Relaxed crystal structures

SiH3I (P21/c), relaxed in r2SCAN+D3:
{"group": "P2_1/c", "cell": {"a": 4.511, "b": 8.304, "c": 10.545, "beta": 102.64}, "sites": [["Si", "4e", 0.0614, 0.0721, 0.2932], ["H", "4e", 0.0841, 0.0363, 0.6277], ["H", "4e", 0.1634, 0.6661, 0.3006], ["H", "4e", 0.2774, 0.5138, 0.7306], ["I", "4e", 0.365, 0.2301, 0.9427]]}

SiH4 (I-43m), relaxed in r2SCAN+D3:
{"group": "I-43m", "cell": {"a": 5.097}, "sites": [["Si", "2a", 0, 0, 0], ["H", "8c", 0.1677, 0.1677, 0.1677]]}

SiH4 (P21/c), relaxed in r2SCAN+D3:
{"group": "P2_1/c", "cell": {"a": 7.328, "b": 4.72, "c": 7.379, "beta": 104.75}, "sites": [["Si", "4e", 0.251, 0.9338, 0.1516], ["H", "4e", 0.4162, 0.9494, 0.316], ["H", "4e", 0.1991, 0.6334, 0.1074], ["H", "4e", 0.2982, 0.069, 0.9881], ["H", "4e", 0.0896, 0.0839, 0.195]]}

SiH3 (P21/c), relaxed in r2SCAN+D3:
{"group": "P2_1/n", "cell": {"a": 4.489, "b": 6.06, "c": 7.688, "beta": 90.22}, "sites": [["Si", "4e", 0.9091, 0.1546, 0.9258], ["H", "4e", 0.1553, 0.3084, 0.8834], ["H", "4e", 0.6869, 0.2732, 1.0333], ["H", "4e", 0.7613, 0.0868, 0.7608]]}

SiH4 (C2/c), relaxed in r2SCAN+D3:
{"group": "C2/c", "cell": {"a": 8.211, "b": 4.289, "c": 7.981, "beta": 117.77}, "sites": [["Si", "4e", 0, 0.9245, 0.25], ["H", "8f", 0.1642, 0.1239, 0.3037], ["H", "8f", 0.0284, 0.7239, 0.4126]]}

SiH4 (I-42m), relaxed in r2SCAN+D3:
{"group": "I-42m", "cell": {"a": 4.301, "c": 6.843}, "sites": [["Si", "2a", 0, 0, 0], ["H", "8i", 0.1994, 0.1994, 0.1243]]}

SiH4 (I-42m), relaxed in r2SCAN+D3:
{"group": "I-42m", "cell": {"a": 5.26, "c": 4.782}, "sites": [["Si", "2a", 0, 0, 0], ["H", "8i", 0.1622, 0.1622, 0.1794]]}

SiH4 (P213), relaxed in r2SCAN+D3:
{"group": "P2_13", "cell": {"a": 6.535}, "sites": [["Si", "4a", 0.0219, 0.0219, 0.0219], ["H", "4a", 0.1529, 0.1529, 0.1529], ["H", "12b", 0.8106, 0.0222, 0.1039]]}
